Relaxed point defects in NbW5 (Cmmm)

Each is one defect in a periodic cell, named by the atoms that it adds and removes. Nearby atoms may have rearranged, and its site needn't be the most stable one. Unless it was free, the lattice is the bulk crystal's, which may come from another functional.

Cu in place of one Nb atom (CuNb7W40), relaxed in r2SCAN:
48
Lattice="-4.5066 0 -9.0143 2.2533 4.7833 -13.5215 4.5066 0 -27.0429" pbc="T T T"
W 2.26 3.178 -42.82
W 2.25 3.174 -38.311
W 2.243 1.606 -36.057
W 4.515 3.175 -36.063
W 0.002 1.597 -33.817
W 2.246 3.174 -33.812
W 2.253 1.61 -31.55
W 4.507 3.173 -31.56
Nb 0.012 0 -31.545
W 0 3.173 -31.54
W 2.288 0 -29.264
W 0.006 1.605 -29.298
W 4.505 1.597 -29.283
W 2.26 3.174 -29.288
Nb 0.01 0 -27.039
W 2.263 1.606 -27.043
W 4.507 3.146 -27.043
W -0.009 3.175 -27.037
W 2.287 0 -24.816
W -0.004 1.609 -24.789
W 2.257 3.174 -24.789
Nb 0.007 0 -22.543
W 2.262 1.608 -22.542
W -0.01 3.178 -22.536
W -2.255 0 -20.283
W 2.255 0 -20.284
W -0.007 1.609 -20.291
W -2.251 3.186 -20.296
W 2.247 3.178 -20.28
Nb 0 0 -18.029
W -2.254 1.611 -18.019
W 2.254 1.611 -18.039
W 0 3.173 -18.029
W -2.255 0 -15.773
W 2.255 0 -15.774
W 0.007 1.609 -15.767
W 2.251 3.186 -15.761
Nb -0.007 0 -13.514
W -2.262 1.608 -13.516
W 2.253 1.637 -13.521
W 0.01 3.178 -13.521
W 0.004 1.609 -11.268
W -2.287 0 -11.242
Nb -0.01 0 -9.018
W -2.288 0 -6.793
W -0.006 1.605 -6.759
Nb -0.012 0 -4.512
Cu 0 0 0

Cu in place of one W atom (CuNb8W39), relaxed in r2SCAN:
48
Lattice="-4.5066 0 -9.0143 2.2533 4.7833 -13.5215 4.5066 0 -27.0429" pbc="T T T"
W 2.259 3.176 -42.809
W 2.257 3.176 -38.31
W 0.004 3.183 -36.065
W 4.519 3.177 -36.056
Nb 2.256 4.782 -36.055
Nb 0.003 0.017 -36.027
W 2.241 1.617 -36.038
Cu 0.006 1.651 -33.802
W 2.26 3.176 -33.801
W 0.005 4.754 -33.802
Nb 0.006 0.017 -31.576
W 2.24 1.617 -31.57
Nb 2.255 4.783 -31.556
W 0.005 3.183 -31.539
W 4.509 3.173 -31.544
W 2.258 0.004 -29.295
W 0.015 1.604 -29.292
W 4.503 1.604 -29.296
W 2.258 3.178 -29.295
W 0.004 4.783 -29.288
W 4.513 4.783 -29.301
Nb 0.01 0.002 -27.045
W 2.278 1.617 -27.019
W 0.008 3.173 -27.045
Nb 2.262 4.782 -27.034
W 2.257 0.002 -24.79
W 0.007 1.607 -24.784
W 2.257 3.175 -24.789
W 2.276 1.617 -22.551
W -2.249 1.619 -22.531
W -0.002 3.177 -22.533
Nb 2.26 4.782 -22.534
W 2.269 0.006 -20.287
W 0.015 1.603 -20.286
W -2.248 3.177 -20.28
W 2.261 3.177 -20.279
W -2.247 1.619 -18.029
W 2.258 1.614 -18.027
W -0.003 3.177 -18.033
W 0.005 1.607 -15.773
W 2.258 3.175 -15.78
W -2.247 1.614 -13.519
W 0.013 3.177 -13.514
W -2.258 0.005 -11.259
W -0.004 1.603 -11.261
W -2.247 0.001 -6.757
W 0.004 1.607 -6.762
Nb 0 0.003 -4.501

One interstitial H atom (HNb6W30), relaxed in r2SCAN with the lattice free:
37
Lattice="-0.001 0 -9.0569 -6.7594 4.7872 4.5277 6.7594 4.7872 -4.5277" pbc="T T T"
W 4.51 4.788 -11.325
W 2.271 1.668 -9.081
Nb 2.257 4.788 -9.061
W 2.271 7.908 -9.081
W -0.002 1.614 -6.792
W -2.25 3.181 -6.797
W 2.255 3.184 -6.794
W 0.002 4.788 -6.797
W 4.507 4.788 -6.795
W -2.25 6.394 -6.797
W 2.255 6.392 -6.794
W -0.002 7.961 -6.792
W -2.243 1.606 -4.534
W 2.255 1.615 -4.524
W 0.002 3.176 -4.531
Nb -2.242 4.788 -4.533
Nb 2.254 4.788 -4.534
Nb 6.725 4.788 -4.543
W 0.002 6.399 -4.531
W -2.243 7.97 -4.534
W 2.255 7.961 -4.524
H -4.97 4.788 -3.971
W 0.003 1.609 -2.267
W -2.25 3.179 -2.268
W 2.257 3.189 -2.272
W 0 4.788 -2.266
W -2.25 6.397 -2.268
W 2.257 6.386 -2.272
W 0.003 7.966 -2.267
W -4.491 4.788 -2.209
W -2.257 1.616 -0.004
W 0 3.179 -0.005
Nb -6.757 4.788 0
Nb -2.248 4.788 0.001
W 0 6.397 -0.005
W -2.257 7.959 -0.004
W -4.502 4.788 2.25

One interstitial C atom (CNb12W60), relaxed in r2SCAN with the lattice free:
73
Lattice="0 -9.635 0 6.7668 4.8175 9.0092 -6.7668 -4.8175 9.0093" pbc="T T T"
W -0.007 -8.001 2.253
W -0.019 -4.818 2.274
W -0.007 -1.636 2.253
W -2.253 -8.014 4.497
W 2.251 -8.014 4.508
W -0.011 -6.44 4.519
Nb -2.27 -4.818 4.522
Nb 2.251 -4.818 4.536
W -0.011 -3.196 4.519
W -2.253 -1.623 4.497
W 2.251 -1.623 4.508
Nb 0.006 -0.001 4.493
W -4.515 -11.22 6.71
W -2.245 -9.636 6.742
W -4.515 -8.051 6.71
W 0.006 -8.019 6.754
W -2.257 -6.453 6.763
W 2.251 -6.435 6.761
W -4.515 -4.818 6.796
W -0.016 -4.818 6.773
W 4.518 -4.818 6.773
W -2.257 -3.183 6.763
W 2.251 -3.201 6.761
W 0.006 -1.617 6.754
W 4.497 -1.617 6.754
W 2.251 -0.001 6.755
W 4.497 1.616 6.754
W -4.515 -12.517 9.013
Nb -4.515 -9.636 9.013
W -2.206 -8.046 9.013
W 2.251 -8.01 9.013
W -4.515 -6.755 9.013
W 0.005 -6.444 9.013
Nb -6.736 -4.818 9.013
C -4.515 -4.818 9.013
Nb -2.295 -4.818 9.013
Nb 2.251 -4.818 9.013
W 0.005 -3.192 9.013
W 4.497 -3.192 9.013
W -2.206 -1.59 9.013
W 2.251 -1.627 9.013
W 6.708 -1.59 9.013
Nb 0.017 -0.001 9.013
Nb 4.486 -0.001 9.013
W 6.708 1.589 9.013
W 4.497 3.191 9.013
W -4.515 -4.818 11.229
W -4.515 -11.22 11.315
W -2.245 -9.636 11.283
W -4.515 -8.051 11.315
W 0.006 -8.019 11.271
W -2.257 -6.453 11.262
W 2.251 -6.435 11.264
W -0.016 -4.818 11.252
W 4.518 -4.818 11.252
W -2.257 -3.183 11.262
W 2.251 -3.201 11.264
W 0.006 -1.617 11.271
W 4.497 -1.617 11.271
W 2.251 -0.001 11.27
W 4.497 1.616 11.271
W -2.253 -8.014 13.528
W 2.251 -8.014 13.518
W -0.011 -6.44 13.506
Nb -2.27 -4.818 13.503
Nb 2.251 -4.818 13.489
W -0.011 -3.196 13.506
W -2.253 -1.623 13.528
W 2.251 -1.623 13.518
Nb 0.006 -0.001 13.532
W -0.007 -8.001 15.772
W -0.019 -4.818 15.752
W -0.007 -1.636 15.772

One interstitial B atom (BNb12W60), relaxed in r2SCAN with the lattice free:
73
Lattice="0 -9.6383 0 6.7699 4.8192 9.011 -6.7699 -4.8191 9.011" pbc="T T T"
W -0.006 -8.004 2.251
W -0.021 -4.82 2.275
W -0.006 -1.635 2.251
W -2.253 -8.016 4.498
W 2.252 -8.013 4.512
W -0.012 -6.442 4.519
Nb -2.271 -4.82 4.524
Nb 2.252 -4.82 4.537
W -0.012 -3.197 4.519
W -2.253 -1.623 4.498
W 2.252 -1.626 4.512
Nb 0.005 -0.001 4.494
W -4.518 -11.219 6.704
W -2.245 -9.639 6.743
W -4.518 -8.059 6.704
W 0.006 -8.022 6.756
W -2.26 -6.455 6.767
W 2.252 -6.438 6.761
W -4.518 -4.82 6.792
W -0.014 -4.82 6.771
W 4.519 -4.82 6.771
W -2.26 -3.185 6.767
W 2.252 -3.202 6.761
W 0.006 -1.618 6.756
W 4.499 -1.618 6.756
W 2.252 -0.001 6.754
W 4.499 1.617 6.756
W -4.518 -12.484 9.014
Nb -4.518 -9.639 9.014
W -2.199 -8.055 9.014
W 2.252 -8.012 9.014
W -4.518 -6.794 9.014
W 0.009 -6.447 9.014
Nb -6.762 -4.82 9.014
B -4.518 -4.82 9.014
Nb -2.273 -4.82 9.014
Nb 2.252 -4.82 9.014
W 0.009 -3.192 9.014
W 4.496 -3.192 9.014
W -2.199 -1.584 9.014
W 2.252 -1.627 9.014
W 6.703 -1.584 9.014
Nb 0.02 -0.001 9.014
Nb 4.485 -0.001 9.014
W 6.703 1.583 9.014
W 4.496 3.191 9.014
W -4.518 -4.82 11.237
W -4.518 -11.219 11.325
W -2.245 -9.639 11.286
W -4.518 -8.059 11.325
W 0.006 -8.022 11.273
W -2.26 -6.455 11.262
W 2.252 -6.438 11.268
W -0.014 -4.82 11.257
W 4.519 -4.82 11.257
W -2.26 -3.185 11.262
W 2.252 -3.202 11.268
W 0.006 -1.618 11.273
W 4.499 -1.618 11.273
W 2.252 -0.001 11.274
W 4.499 1.617 11.273
W -2.253 -8.016 13.53
W 2.252 -8.013 13.516
W -0.012 -6.442 13.509
Nb -2.271 -4.82 13.505
Nb 2.252 -4.82 13.492
W -0.012 -3.197 13.509
W -2.253 -1.623 13.53
W 2.252 -1.626 13.516
Nb 0.005 -0.001 13.535
W -0.006 -8.004 15.778
W -0.021 -4.82 15.754
W -0.006 -1.635 15.778

One interstitial N atom (NNb12W60), relaxed in r2SCAN with the lattice free:
73
Lattice="0 -9.6313 0 6.7632 4.8157 9.0104 -6.7632 -4.8156 9.0104" pbc="T T T"
W -0.007 -7.999 2.255
W -0.018 -4.816 2.273
W -0.007 -1.634 2.255
W -2.253 -8.01 4.496
W 2.25 -8.013 4.507
W -0.01 -6.438 4.521
Nb -2.266 -4.816 4.519
Nb 2.25 -4.816 4.538
W -0.01 -3.194 4.521
W -2.253 -1.622 4.496
W 2.25 -1.619 4.507
Nb 0.003 -0.001 4.498
W -4.513 -11.22 6.718
W -2.245 -9.632 6.744
W -4.513 -8.044 6.718
W 0.005 -8.016 6.756
W -2.256 -6.449 6.762
W 2.25 -6.432 6.765
W -4.513 -4.816 6.774
W -0.016 -4.816 6.775
W 4.516 -4.816 6.775
W -2.256 -3.183 6.762
W 2.25 -3.201 6.765
W 0.005 -1.616 6.756
W 4.495 -1.616 6.756
W 2.25 -0.001 6.759
W 4.495 1.615 6.756
W -4.513 -12.524 9.014
Nb -4.513 -9.632 9.014
W -2.215 -8.039 9.014
W 2.25 -8.006 9.014
W -4.513 -6.74 9.014
W 0.001 -6.44 9.014
Nb -6.72 -4.816 9.014
N -4.513 -4.816 9.014
Nb -2.306 -4.816 9.014
Nb 2.25 -4.816 9.014
W 0.001 -3.193 9.014
W 4.499 -3.193 9.014
W -2.215 -1.593 9.014
W 2.25 -1.626 9.014
W 6.715 -1.593 9.014
Nb 0.014 -0.001 9.014
Nb 4.487 -0.001 9.014
W 6.715 1.592 9.014
W 4.499 3.192 9.014
W -4.513 -11.22 11.31
W -2.245 -9.632 11.284
W -4.513 -8.044 11.31
W 0.005 -8.016 11.271
W -2.256 -6.449 11.265
W 2.25 -6.432 11.262
W -4.513 -4.816 11.254
W -0.016 -4.816 11.253
W 4.516 -4.816 11.253
W -2.256 -3.183 11.265
W 2.25 -3.201 11.262
W 0.005 -1.616 11.271
W 4.495 -1.616 11.271
W 2.25 -0.001 11.268
W 4.495 1.615 11.271
W -2.253 -8.01 13.531
W 2.25 -8.013 13.52
W -0.01 -6.438 13.507
Nb -2.266 -4.816 13.508
Nb 2.25 -4.816 13.49
W -0.01 -3.194 13.507
W -2.253 -1.622 13.531
W 2.25 -1.619 13.52
Nb 0.003 -0.001 13.53
W -0.007 -7.999 15.773
W -0.018 -4.816 15.754
W -0.007 -1.634 15.773

One interstitial P atom (Nb12PW60), relaxed in r2SCAN with the lattice free:
73
Lattice="0 -9.6705 0 6.7851 4.8353 9.0374 -6.7851 -4.8352 9.0375" pbc="T T T"
W -0.014 -8.023 2.258
W -0.025 -4.836 2.277
W -0.014 -1.649 2.258
Nb -0.006 -9.671 4.51
W -2.257 -8.043 4.5
W 2.257 -8.038 4.536
W -0.014 -6.464 4.529
Nb -2.265 -4.836 4.518
W -0.014 -3.207 4.529
W -2.257 -1.629 4.5
W 2.257 -1.634 4.536
Nb 2.257 -4.836 4.553
W -4.528 -11.243 6.685
W -4.528 -8.099 6.685
W -4.528 -4.836 6.693
W -2.246 -9.671 6.752
W 0.009 -8.048 6.766
W -2.257 -6.484 6.771
W 2.257 -6.459 6.775
W -0.007 -4.836 6.775
W 4.522 -4.836 6.775
W -2.257 -3.188 6.771
W 2.257 -3.213 6.775
W 0.009 -1.624 6.766
W 4.505 -1.624 6.766
W 2.257 -0.001 6.769
W 4.505 1.623 6.766
W -4.528 -12.366 9.033
Nb -4.528 -9.671 9.033
W -2.173 -8.097 9.033
W 2.257 -8.039 9.033
W -4.528 -6.976 9.033
W 0.027 -6.475 9.033
P -4.528 -4.836 9.033
Nb -2.191 -4.836 9.033
Nb 2.257 -4.836 9.033
Nb 6.706 -4.836 9.033
W 0.027 -3.197 9.033
W 4.488 -3.197 9.033
W -2.173 -1.575 9.033
W 2.257 -1.633 9.033
W 6.688 -1.575 9.033
Nb 0.033 -0.001 9.033
Nb 4.482 -0.001 9.033
W 6.688 1.573 9.033
W 4.488 3.195 9.033
W -2.246 -9.671 11.314
W 0.009 -8.048 11.3
W -2.257 -6.484 11.296
W 2.257 -6.459 11.291
W -0.007 -4.836 11.291
W 4.522 -4.836 11.291
W -2.257 -3.188 11.296
W 2.257 -3.213 11.291
W 0.009 -1.624 11.3
W 4.505 -1.624 11.3
W 2.257 -0.001 11.297
W 4.505 1.623 11.3
W -4.528 -11.243 11.381
W -4.528 -8.099 11.381
W -4.528 -4.836 11.373
W 2.257 -8.037 13.53
W -0.014 -6.464 13.537
Nb -2.265 -4.836 13.548
Nb 2.257 -4.836 13.513
W -0.014 -3.207 13.537
W 2.257 -1.634 13.53
Nb -0.006 -9.671 13.556
W -2.257 -8.043 13.566
W -2.257 -1.629 13.566
W -0.014 -8.023 15.808
W -0.025 -4.836 15.789
W -0.014 -1.649 15.808

One interstitial F atom (FNb12W60), relaxed in r2SCAN with the lattice free:
73
Lattice="0 -9.6053 0 6.7684 4.8026 9.0442 -6.7769 -4.8026 9.0506" pbc="T T T"
W -0.011 -7.99 2.244
W -0.011 -1.613 2.244
W -0.019 -4.801 2.252
W 2.286 -7.744 4.422
W 2.286 -1.859 4.422
W -2.294 -11.227 4.514
Nb -0.12 -9.604 4.469
W -2.294 -7.981 4.514
W -0.03 -6.409 4.51
Nb -2.278 -4.801 4.517
Nb 2.242 -4.801 4.511
W -0.03 -3.193 4.51
F 1.875 0.001 5.04
W -4.537 -11.217 6.774
W -2.276 -9.604 6.781
W -4.537 -7.99 6.774
W -0.038 -7.975 6.802
W -2.277 -6.411 6.776
W 2.243 -6.412 6.791
W -4.533 -4.801 6.773
W -0.014 -4.801 6.776
W 4.497 -4.801 6.779
W -2.277 -3.191 6.776
W 2.243 -3.191 6.791
W -0.038 -1.628 6.802
W 4.503 -1.617 6.778
W 4.503 1.62 6.778
W 2.288 0.001 7.023
W -4.532 -12.791 9.024
Nb -4.535 -9.604 9.016
W -2.277 -7.987 9.031
W -4.532 -6.417 9.024
W -0.02 -6.415 9.041
Nb -2.266 -4.801 9.026
Nb 2.239 -4.801 9.043
Nb 6.749 -4.801 9.027
W -0.02 -3.188 9.041
W 4.502 -3.186 9.042
W -2.277 -1.615 9.031
W 6.755 -1.617 9.03
W 6.755 1.62 9.03
W 4.502 3.189 9.042
Nb -0.03 -9.604 9.06
W 2.244 -7.976 9.083
W 2.244 -1.626 9.083
Nb 4.519 0.001 9.068
W -4.515 -4.801 11.226
W -4.526 -11.183 11.263
W -2.262 -9.604 11.288
W -4.526 -8.024 11.263
W -0.014 -7.988 11.305
W -2.268 -6.413 11.284
W 2.236 -6.406 11.311
W -0.021 -4.801 11.292
W 4.487 -4.801 11.292
W -2.268 -3.189 11.284
W 2.236 -3.196 11.311
W -0.014 -1.614 11.305
W 4.495 -1.615 11.304
W 2.239 0.001 11.323
W 4.495 1.618 11.304
Nb -2.251 -4.801 13.543
W -2.252 -11.193 13.552
Nb -0.008 -9.604 13.565
W -2.252 -8.015 13.552
W 2.234 -7.988 13.565
W -0.023 -6.414 13.562
Nb 2.228 -4.801 13.563
W -0.023 -3.188 13.562
W 2.234 -1.614 13.565
W -0.019 -7.991 15.824
W -0.027 -4.801 15.829
W -0.019 -1.611 15.824

One interstitial O atom (Nb12OW60), relaxed in r2SCAN with the lattice free:
73
Lattice="0 -9.63 0 6.7586 4.815 9.0249 -6.7586 -4.815 9.025" pbc="T T T"
W -0.013 -8.011 2.247
W -0.013 -1.626 2.247
W 0.005 -4.819 2.261
W -2.26 -8.019 4.51
W 2.243 -8.014 4.489
W -0.001 -6.441 4.515
Nb -2.26 -4.819 4.533
Nb 2.248 -4.819 4.496
W -0.001 -3.196 4.515
W -2.26 -1.619 4.51
W 2.243 -1.623 4.489
Nb -0.001 -0.004 4.506
W 2.24 -6.453 6.748
W 4.498 -4.819 6.683
W 2.24 -3.184 6.748
W 4.498 -1.604 6.732
W 2.239 -0.004 6.746
W 4.498 1.597 6.732
W -4.506 -11.249 6.756
W -2.26 -9.634 6.766
W -4.506 -8.018 6.756
W -0.014 -8.018 6.756
W -2.26 -6.433 6.766
W -4.524 -4.819 6.767
W 0.004 -4.819 6.767
W -2.26 -3.204 6.766
W -0.014 -1.619 6.756
O 4.498 -4.819 8.741
W -4.514 -12.828 9.013
W -6.733 -11.231 9.019
Nb -4.501 -9.634 9.014
Nb -0.019 -9.634 9.014
W -6.733 -8.036 9.019
W -2.26 -8.009 9.015
W 2.213 -8.036 9.019
W -4.514 -6.439 9.013
W -0.006 -6.439 9.013
Nb -2.26 -4.819 9.013
Nb 2.284 -4.819 9.004
Nb 6.712 -4.819 9.004
W -0.006 -3.198 9.013
W -2.26 -1.628 9.015
W 2.213 -1.601 9.019
Nb 4.498 -0.004 9.015
W 4.498 -2.905 9.058
W 4.498 2.898 9.058
W -4.509 -11.252 11.271
W -2.26 -9.634 11.261
W -4.509 -8.015 11.271
W -0.012 -8.015 11.271
W -2.26 -6.43 11.26
W 2.251 -6.441 11.272
W -4.526 -4.819 11.258
W 0.006 -4.819 11.258
W -2.26 -3.207 11.26
W 2.251 -3.196 11.272
W -0.012 -1.622 11.271
W 4.498 -1.586 11.314
W 2.234 -0.004 11.286
W 4.498 1.579 11.314
W 4.498 -4.819 11.353
Nb -0.009 -9.634 13.521
W -2.26 -8.009 13.508
W 2.24 -8.011 13.54
W -0.004 -6.438 13.514
Nb -2.26 -4.819 13.498
Nb 2.239 -4.819 13.531
W -0.004 -3.199 13.514
W -2.26 -1.629 13.508
W 2.24 -1.626 13.539
W -0.002 -7.999 15.773
W -0.001 -4.819 15.771
W -0.002 -1.638 15.773

One interstitial S atom (Nb12SW60), relaxed in r2SCAN with the lattice free:
73
Lattice="0 -9.6665 0 6.7838 4.8333 9.0371 -6.7838 -4.8332 9.0372" pbc="T T T"
W -0.016 -8.019 2.267
W -0.024 -4.834 2.285
W -0.016 -1.649 2.267
Nb -0.006 -9.667 4.518
W -2.257 -8.039 4.506
W 2.257 -8.036 4.54
W -0.013 -6.462 4.538
Nb -2.264 -4.834 4.525
W -0.013 -3.206 4.538
W -2.257 -1.629 4.506
W 2.257 -1.632 4.54
Nb 2.257 -4.834 4.561
W -4.527 -11.24 6.696
W -4.527 -8.094 6.696
W -4.527 -4.834 6.701
W -2.246 -9.667 6.759
W 0.01 -8.045 6.774
W -2.254 -6.482 6.776
W 2.257 -6.456 6.785
W -0.008 -4.834 6.785
W 4.522 -4.834 6.785
W -2.254 -3.185 6.776
W 2.257 -3.212 6.785
W 0.01 -1.623 6.774
W 4.504 -1.623 6.774
W 2.257 -0.001 6.777
W 4.504 1.622 6.774
W -4.527 -12.374 9.04
Nb -4.527 -9.667 9.04
W -2.178 -8.091 9.04
W 2.257 -8.036 9.04
W -4.527 -6.96 9.04
W 0.024 -6.471 9.04
S -4.527 -4.834 9.04
Nb -2.207 -4.834 9.04
Nb 2.257 -4.834 9.04
Nb 6.721 -4.834 9.04
W 0.024 -3.196 9.04
W 4.49 -3.196 9.04
W -2.178 -1.577 9.04
W 2.257 -1.632 9.04
W 6.692 -1.577 9.04
Nb 0.03 -0.001 9.04
Nb 4.484 -0.001 9.04
W 6.692 1.575 9.04
W 4.49 3.195 9.04
W -2.246 -9.667 11.322
W 0.01 -8.045 11.307
W -2.254 -6.482 11.305
W 2.257 -6.456 11.296
W -0.008 -4.834 11.296
W 4.522 -4.834 11.296
W -2.254 -3.185 11.305
W 2.257 -3.212 11.296
W 0.01 -1.623 11.307
W 4.504 -1.623 11.307
W 2.257 -0.001 11.304
W 4.504 1.622 11.307
W -4.527 -11.24 11.385
W -4.527 -8.094 11.385
W -4.527 -4.834 11.38
W 2.257 -8.036 13.541
W -0.013 -6.462 13.543
Nb 2.257 -4.834 13.519
W -0.013 -3.206 13.543
W 2.257 -1.632 13.541
Nb -0.006 -9.667 13.563
W -2.257 -8.039 13.575
Nb -2.264 -4.834 13.555
W -2.257 -1.629 13.575
W -0.016 -8.019 15.814
W -0.024 -4.834 15.796
W -0.016 -1.649 15.814

One interstitial Al atom (AlNb12W60), relaxed in r2SCAN with the lattice free:
73
Lattice="0 -9.6751 0 6.7857 4.8375 9.0514 -6.7857 -4.8375 9.0515" pbc="T T T"
W -0.131 -8.012 2.258
W -0.076 -4.828 2.258
W -0.132 -1.733 2.258
W -2.262 -8.07 4.527
W -0.009 -6.471 4.532
Nb -2.272 -4.864 4.53
W -0.022 -3.252 4.546
W -2.267 -1.654 4.525
Nb 0.026 -0.031 4.496
Nb 2.264 -4.832 4.611
W 2.264 -8.007 4.657
W 2.264 -1.732 4.657
W -4.522 -11.318 6.748
W -4.522 -8.092 6.738
W -2.242 -9.7 6.761
W -0.007 -8.073 6.786
W -2.252 -6.489 6.775
W 2.264 -6.48 6.818
W -4.522 -4.861 6.752
W -0.016 -4.863 6.806
W 4.544 -4.863 6.806
W 2.264 -3.255 6.829
W -2.251 -3.236 6.78
W -0.006 -1.652 6.792
W 4.534 -1.652 6.792
W 2.264 -0.024 6.814
W 4.535 1.602 6.786
W -4.522 -12.844 8.909
W -4.522 -6.57 8.909
Nb -4.522 -9.67 8.956
W -2.235 -8.089 9.02
W 0.009 -6.492 9.042
W 0.004 -3.233 9.04
W 4.524 -3.233 9.04
W 2.264 -1.656 9.046
W -2.248 -1.633 9.034
Nb 0.014 -0.027 9.036
Nb 4.514 -0.027 9.036
W 2.264 1.606 9.041
W 6.763 1.586 9.02
W 4.519 3.183 9.042
Nb -6.76 -4.869 9.071
Nb -2.283 -4.869 9.071
Nb 2.264 -4.863 9.052
W -4.522 -10.91 11.309
W -2.182 -9.666 11.309
W -4.522 -8.166 11.309
W 0.052 -8.091 11.309
W -2.125 -6.571 11.309
W 2.264 -6.484 11.309
W -4.522 -5.704 11.309
W 0.035 -4.862 11.309
W 4.493 -4.862 11.309
Al -4.522 -3.508 11.309
W -2.126 -3.175 11.309
W 2.264 -3.24 11.309
W 0.037 -1.642 11.309
W 4.491 -1.642 11.309
W 2.264 -0.026 11.309
W 4.477 1.584 11.309
Nb -2.283 -4.869 13.547
W -2.235 -8.089 13.598
W 0.009 -6.492 13.576
Nb 2.264 -4.863 13.566
W 0.004 -3.233 13.579
W 2.264 -1.656 13.572
W -2.248 -1.633 13.584
Nb 0.014 -0.027 13.582
W 2.264 1.606 13.577
W -0.007 -8.073 15.832
W -0.016 -4.863 15.812
W -0.006 -1.652 15.826
W -0.009 -6.471 18.086

One interstitial He atom (HeNb12W60), relaxed in r2SCAN with the lattice free:
73
Lattice="0 -9.5779 0 6.7725 4.7889 9.0298 -6.7733 -4.7889 9.0303" pbc="T T T"
W 0.003 -6.401 0.003
W 0.003 -3.177 0.003
Nb 0.01 0 0.015
W -0.002 -7.97 2.26
W -0.009 -4.789 2.254
W -0.002 -1.608 2.26
W -2.262 -7.966 4.518
W 2.25 -7.969 4.513
W -0.02 -6.409 4.515
Nb -2.266 -4.789 4.517
Nb 2.152 -4.789 4.48
W -0.02 -3.169 4.515
W -2.262 -1.612 4.518
W 2.25 -1.609 4.513
Nb -0.001 0 4.517
W -4.514 -11.185 6.774
W -2.258 -9.578 6.773
W -4.514 -7.971 6.774
W -0.004 -7.972 6.773
W -2.261 -6.397 6.774
W 2.25 -6.404 6.78
W -4.519 -4.789 6.776
W -0.008 -4.789 6.777
W -2.261 -3.181 6.774
W 2.25 -3.173 6.78
W -0.004 -1.606 6.773
W 4.518 -1.603 6.777
W 2.26 0 6.77
W 4.518 1.603 6.777
W 4.552 -4.789 6.907
W -4.514 -12.754 9.03
Nb -4.518 -9.578 9.03
W -2.256 -7.965 9.026
W 2.258 -7.967 9.031
W -4.514 -6.401 9.03
W 0.001 -6.402 9.025
Nb -2.259 -4.789 9.023
Nb 2.25 -4.789 9.039
W 0.001 -3.176 9.025
W 4.518 -3.173 9.047
W -2.256 -1.612 9.026
W 2.258 -1.611 9.031
Nb 0.001 0 9.027
Nb 4.513 0 9.032
W 4.518 3.173 9.047
W -4.516 -11.19 11.284
W -2.255 -9.578 11.267
W -4.516 -7.966 11.284
W 0.009 -7.971 11.279
W -2.252 -6.385 11.273
W 2.261 -6.397 11.287
W -4.517 -4.789 11.29
W 0.009 -4.789 11.28
W 4.515 -4.789 11.296
W -2.252 -3.193 11.273
W 2.261 -3.181 11.287
W 0.009 -1.607 11.279
W 4.511 -1.605 11.291
W 2.255 0 11.287
W 4.511 1.605 11.291
W 2.257 -7.964 13.545
W -2.218 -7.847 13.496
W 0.016 -6.389 13.539
Nb -2.253 -4.789 13.542
Nb 2.263 -4.789 13.547
W 0.016 -3.189 13.539
W -2.218 -1.731 13.496
W 2.257 -1.614 13.545
Nb 0.004 0 13.543
He -2.834 -9.578 14.09
W 0.004 -7.966 15.803
W 0.001 -4.789 15.806
W 0.004 -1.612 15.803
